Relaxed surfaces of Fe13Si4Cu2 (R-3m)

Miller indices refer to the conventional cell with roughly a = 4.0 Å, c = 46.6 Å. A slab's termination, or an adsorbate's site, needn't be the most stable one. Unless it was free, the lattice is the bulk crystal's, which may come from another functional.

A (0001) slab (2 Cu, 13 Fe and 4 Si atoms, net moment 26.1 μB), relaxed in RPBE with the first 14 atoms held:
19
Lattice="4.0395 0 0 -2.0197 3.4983 0 0 0 28.9202" pbc="T T F"
Cu 0 0 5.881
Fe 0 2.332 6.767
Fe 2.02 1.166 7.399
Cu 0 0 8.385
Si 0 2.332 9.233
Fe 2.02 1.166 9.924
Fe 0 0 10.865
Fe 0 2.332 11.628
Si 2.02 1.166 12.422
Fe 0 0 13.28
Fe 0 2.332 14.083
Fe 2.02 1.166 14.917
Fe 0 0 15.75
Fe 0 2.332 16.553
Si 2.02 1.166 17.383
Fe 0 0 18.116
Fe 0 2.332 19.137
Fe 2.02 1.166 19.885
Si 0 0 20.418

A (0001) slab with H added as an adsorbate (6 Cu, 39 Fe, 1 H and 12 Si atoms, net moment 78.1 μB), relaxed in RPBE with the first 45 atoms held:
58
Lattice="0 6.9966 0 -6.0592 3.4983 0 0 0 28.9202" pbc="T T F"
Si 0 0 5.992
Si -2.02 3.498 5.992
Si -4.039 6.997 5.992
Fe -2.02 1.166 6.516
Fe -4.039 4.664 6.516
Fe 0 4.664 6.516
Fe -4.039 2.332 7.275
Fe 0 2.332 7.275
Fe -2.02 5.83 7.275
Fe 0 0 8.297
Fe -2.02 3.498 8.297
Fe -4.039 6.997 8.297
Si -2.02 1.166 9.009
Si -4.039 4.664 9.009
Si 0 4.664 9.009
Fe -4.039 2.332 9.867
Fe 0 2.332 9.867
Fe -2.02 5.83 9.867
Fe 0 0 10.67
Fe -2.02 3.498 10.67
Fe -4.039 6.997 10.67
Fe -2.02 1.166 11.503
Fe -4.039 4.664 11.503
Fe 0 4.664 11.503
Fe -4.039 2.332 12.337
Fe 0 2.332 12.337
Fe -2.02 5.83 12.337
Fe 0 0 13.14
Fe -2.02 3.498 13.14
Fe -4.039 6.997 13.14
Si -2.02 1.166 13.998
Si -4.039 4.664 13.998
Si 0 4.664 13.998
Fe -4.039 2.332 14.792
Fe 0 2.332 14.792
Fe -2.02 5.83 14.792
Fe 0 0 15.555
Fe -2.02 3.498 15.555
Fe -4.039 6.997 15.555
Fe -2.02 1.166 16.496
Fe -4.039 4.664 16.496
Fe 0 4.664 16.496
Si -4.039 2.332 17.187
Si 0 2.332 17.187
Si -2.02 5.83 17.187
Cu -6.046 3.511 18.019
Cu -2.024 3.5 18.04
Cu -4.044 6.978 18.019
Fe -2.047 8.134 19.012
Fe -6.048 8.201 19.012
Fe -4.015 4.65 19.111
Fe 0 2.332 19.515
Fe -4.018 2.333 19.722
Fe -2.01 5.811 19.722
Cu -0.028 0.048 20.512
Cu -1.941 3.453 20.526
Cu -4.095 6.997 20.512
H -4.904 5.164 20.604

A (0001) slab with H added as an adsorbate (6 Cu, 39 Fe, 1 H and 12 Si atoms, net moment 77.3 μB), relaxed in RPBE with the first 42 atoms held:
58
Lattice="0 6.9966 0 -6.0592 3.4983 0 0 0 28.9202" pbc="T T F"
Cu 0 0 5.881
Cu -2.02 3.498 5.881
Cu -4.039 6.997 5.881
Fe -4.039 2.332 6.767
Fe 0 2.332 6.767
Fe -2.02 5.83 6.767
Fe -2.02 1.166 7.399
Fe -4.039 4.664 7.399
Fe 0 4.664 7.399
Cu 0 0 8.385
Cu -2.02 3.498 8.385
Cu -4.039 6.997 8.385
Si -4.039 2.332 9.233
Si 0 2.332 9.233
Si -2.02 5.83 9.233
Fe -2.02 1.166 9.924
Fe -4.039 4.664 9.924
Fe 0 4.664 9.924
Fe 0 0 10.865
Fe -2.02 3.498 10.865
Fe -4.039 6.997 10.865
Fe -4.039 2.332 11.628
Fe 0 2.332 11.628
Fe -2.02 5.83 11.628
Si -2.02 1.166 12.422
Si -4.039 4.664 12.422
Si 0 4.664 12.422
Fe 0 0 13.28
Fe -2.02 3.498 13.28
Fe -4.039 6.997 13.28
Fe -4.039 2.332 14.083
Fe 0 2.332 14.083
Fe -2.02 5.83 14.083
Fe -2.02 1.166 14.917
Fe -4.039 4.664 14.917
Fe 0 4.664 14.917
Fe 0 0 15.75
Fe -2.02 3.498 15.75
Fe -4.039 6.997 15.75
Fe -4.039 2.332 16.553
Fe 0 2.332 16.553
Fe -2.02 5.83 16.553
Si -4.039 4.674 17.382
Si -6.057 8.162 17.388
Si -2.022 8.162 17.388
Fe -6.049 3.502 18.117
Fe -2.03 3.502 18.117
Fe -4.039 6.992 18.131
Fe -0.026 2.337 19.106
Fe -1.994 5.836 19.106
Fe -4.039 9.323 19.13
Fe -4.039 4.666 19.841
Fe -6.051 8.152 19.879
Fe -2.028 8.152 19.879
Si -6.038 3.514 20.417
Si -2.041 3.514 20.417
Si -4.039 6.965 20.435
H -4.039 5.411 21.279

A (0001) slab with H added as an adsorbate (6 Cu, 39 Fe, 1 H and 12 Si atoms, net moment 78.5 μB), relaxed in RPBE with the first 45 atoms held:
58
Lattice="0 6.9966 0 -6.0592 3.4983 0 0 0 28.9202" pbc="T T F"
Si 0 0 5.992
Si -2.02 3.498 5.992
Si -4.039 6.997 5.992
Fe -2.02 1.166 6.516
Fe -4.039 4.664 6.516
Fe 0 4.664 6.516
Fe -4.039 2.332 7.275
Fe 0 2.332 7.275
Fe -2.02 5.83 7.275
Fe 0 0 8.297
Fe -2.02 3.498 8.297
Fe -4.039 6.997 8.297
Si -2.02 1.166 9.009
Si -4.039 4.664 9.009
Si 0 4.664 9.009
Fe -4.039 2.332 9.867
Fe 0 2.332 9.867
Fe -2.02 5.83 9.867
Fe 0 0 10.67
Fe -2.02 3.498 10.67
Fe -4.039 6.997 10.67
Fe -2.02 1.166 11.503
Fe -4.039 4.664 11.503
Fe 0 4.664 11.503
Fe -4.039 2.332 12.337
Fe 0 2.332 12.337
Fe -2.02 5.83 12.337
Fe 0 0 13.14
Fe -2.02 3.498 13.14
Fe -4.039 6.997 13.14
Si -2.02 1.166 13.998
Si -4.039 4.664 13.998
Si 0 4.664 13.998
Fe -4.039 2.332 14.792
Fe 0 2.332 14.792
Fe -2.02 5.83 14.792
Fe 0 0 15.555
Fe -2.02 3.498 15.555
Fe -4.039 6.997 15.555
Fe -2.02 1.166 16.496
Fe -4.039 4.664 16.496
Fe 0 4.664 16.496
Si -4.039 2.332 17.187
Si 0 2.332 17.187
Si -2.02 5.83 17.187
Cu -0.01 0.018 18.031
Cu -2.009 3.481 18.031
Cu -4.048 6.992 18.03
Fe -4.017 4.638 19.008
Fe -0.012 4.697 19.008
Fe -2.059 8.14 19.035
Fe -0.002 2.331 19.569
Fe -2.031 5.826 19.743
Fe -4.049 9.322 19.743
Cu -0.021 0.055 20.527
Cu -1.982 3.452 20.527
Cu -4.128 6.945 20.543
H -5.553 6.122 21.101

A (0001) slab with CH3 added as an adsorbate (1 C, 6 Cu, 39 Fe, 3 H and 12 Si atoms, net moment 79.2 μB), relaxed in RPBE with the first 45 atoms held:
61
Lattice="0 6.9966 0 -6.0592 3.4983 0 0 0 28.9202" pbc="T T F"
Si 0 0 5.992
Si -2.02 3.498 5.992
Si -4.039 6.997 5.992
Fe -2.02 1.166 6.516
Fe -4.039 4.664 6.516
Fe 0 4.664 6.516
Fe -4.039 2.332 7.275
Fe 0 2.332 7.275
Fe -2.02 5.83 7.275
Fe 0 0 8.297
Fe -2.02 3.498 8.297
Fe -4.039 6.997 8.297
Si -2.02 1.166 9.009
Si -4.039 4.664 9.009
Si 0 4.664 9.009
Fe -4.039 2.332 9.867
Fe 0 2.332 9.867
Fe -2.02 5.83 9.867
Fe 0 0 10.67
Fe -2.02 3.498 10.67
Fe -4.039 6.997 10.67
Fe -2.02 1.166 11.503
Fe -4.039 4.664 11.503
Fe 0 4.664 11.503
Fe -4.039 2.332 12.337
Fe 0 2.332 12.337
Fe -2.02 5.83 12.337
Fe 0 0 13.14
Fe -2.02 3.498 13.14
Fe -4.039 6.997 13.14
Si -2.02 1.166 13.998
Si -4.039 4.664 13.998
Si 0 4.664 13.998
Fe -4.039 2.332 14.792
Fe 0 2.332 14.792
Fe -2.02 5.83 14.792
Fe 0 0 15.555
Fe -2.02 3.498 15.555
Fe -4.039 6.997 15.555
Fe -2.02 1.166 16.496
Fe -4.039 4.664 16.496
Fe 0 4.664 16.496
Si -4.039 2.332 17.187
Si 0 2.332 17.187
Si -2.02 5.83 17.187
Cu -2.159 3.579 18.037
Cu -3.901 7.077 18.037
Cu 0 6.807 18.082
Fe -1.674 1.379 19.152
Fe 0 4.241 19.168
Fe -4.386 4.877 19.153
Fe -2.037 5.815 19.483
Fe -4.023 9.313 19.483
Cu -2.16 3.594 20.541
Cu -3.901 7.092 20.541
Cu 0 6.792 20.607
Fe 0 2.261 20.844
C -0.005 0.885 22.446
H -0.108 6.827 22.768
H -0.882 1.406 22.873
H -5.131 4.759 22.896

A (0001) slab with CH3 added as an adsorbate (1 C, 6 Cu, 39 Fe, 3 H and 12 Si atoms, net moment 77.9 μB), relaxed in RPBE with the first 45 atoms held:
61
Lattice="0 6.9966 0 -6.0592 3.4983 0 0 0 28.9202" pbc="T T F"
Si 0 0 5.992
Si -2.02 3.498 5.992
Si -4.039 6.997 5.992
Fe -2.02 1.166 6.516
Fe -4.039 4.664 6.516
Fe 0 4.664 6.516
Fe -4.039 2.332 7.275
Fe 0 2.332 7.275
Fe -2.02 5.83 7.275
Fe 0 0 8.297
Fe -2.02 3.498 8.297
Fe -4.039 6.997 8.297
Si -2.02 1.166 9.009
Si -4.039 4.664 9.009
Si 0 4.664 9.009
Fe -4.039 2.332 9.867
Fe 0 2.332 9.867
Fe -2.02 5.83 9.867
Fe 0 0 10.67
Fe -2.02 3.498 10.67
Fe -4.039 6.997 10.67
Fe -2.02 1.166 11.503
Fe -4.039 4.664 11.503
Fe 0 4.664 11.503
Fe -4.039 2.332 12.337
Fe 0 2.332 12.337
Fe -2.02 5.83 12.337
Fe 0 0 13.14
Fe -2.02 3.498 13.14
Fe -4.039 6.997 13.14
Si -2.02 1.166 13.998
Si -4.039 4.664 13.998
Si 0 4.664 13.998
Fe -4.039 2.332 14.792
Fe 0 2.332 14.792
Fe -2.02 5.83 14.792
Fe 0 0 15.555
Fe -2.02 3.498 15.555
Fe -4.039 6.997 15.555
Fe -2.02 1.166 16.496
Fe -4.039 4.664 16.496
Fe 0 4.664 16.496
Si -4.039 2.332 17.187
Si 0 2.332 17.187
Si -2.02 5.83 17.187
Cu -6.044 3.51 18.033
Cu -2.022 3.479 18.033
Cu -4.052 7.004 18.027
Fe -3.982 4.7 19.018
Fe -0.057 4.697 19.002
Fe -2.021 8.095 19.018
Fe -4.04 2.333 19.506
Fe -0.001 2.332 19.506
Fe -2.009 5.824 20.06
Cu -2.023 3.359 20.523
Cu -5.94 3.571 20.523
Cu -4.163 7.068 20.506
C -1.883 5.751 22.097
H -1.866 4.721 22.496
H -2.761 6.258 22.53
H -0.982 6.252 22.496

A (0001) slab (6 Cu, 39 Fe and 12 Si atoms, net moment 79.2 μB), relaxed in RPBE with the first 45 atoms held:
57
Lattice="0 6.9966 0 -6.0592 3.4983 0 0 0 28.9202" pbc="T T F"
Si 0 0 5.992
Si -2.02 3.498 5.992
Si -4.039 6.997 5.992
Fe -2.02 1.166 6.516
Fe -4.039 4.664 6.516
Fe 0 4.664 6.516
Fe -4.039 2.332 7.275
Fe 0 2.332 7.275
Fe -2.02 5.83 7.275
Fe 0 0 8.297
Fe -2.02 3.498 8.297
Fe -4.039 6.997 8.297
Si -2.02 1.166 9.009
Si -4.039 4.664 9.009
Si 0 4.664 9.009
Fe -4.039 2.332 9.867
Fe 0 2.332 9.867
Fe -2.02 5.83 9.867
Fe 0 0 10.67
Fe -2.02 3.498 10.67
Fe -4.039 6.997 10.67
Fe -2.02 1.166 11.503
Fe -4.039 4.664 11.503
Fe 0 4.664 11.503
Fe -4.039 2.332 12.337
Fe 0 2.332 12.337
Fe -2.02 5.83 12.337
Fe 0 0 13.14
Fe -2.02 3.498 13.14
Fe -4.039 6.997 13.14
Si -2.02 1.166 13.998
Si -4.039 4.664 13.998
Si 0 4.664 13.998
Fe -4.039 2.332 14.792
Fe 0 2.332 14.792
Fe -2.02 5.83 14.792
Fe 0 0 15.555
Fe -2.02 3.498 15.555
Fe -4.039 6.997 15.555
Fe -2.02 1.166 16.496
Fe -4.039 4.664 16.496
Fe 0 4.664 16.496
Si -4.039 2.332 17.187
Si 0 2.332 17.187
Si -2.02 5.83 17.187
Cu -2.162 3.579 18.049
Cu 0 6.831 18.05
Cu -3.898 7.078 18.049
Fe -1.664 1.37 19.184
Fe 0 4.251 19.185
Fe -4.395 4.868 19.184
Fe -2.02 5.828 19.483
Fe -4.039 9.327 19.483
Cu -2.204 3.603 20.565
Cu 0 6.78 20.566
Cu -3.856 7.101 20.565
Fe 0 2.329 20.769
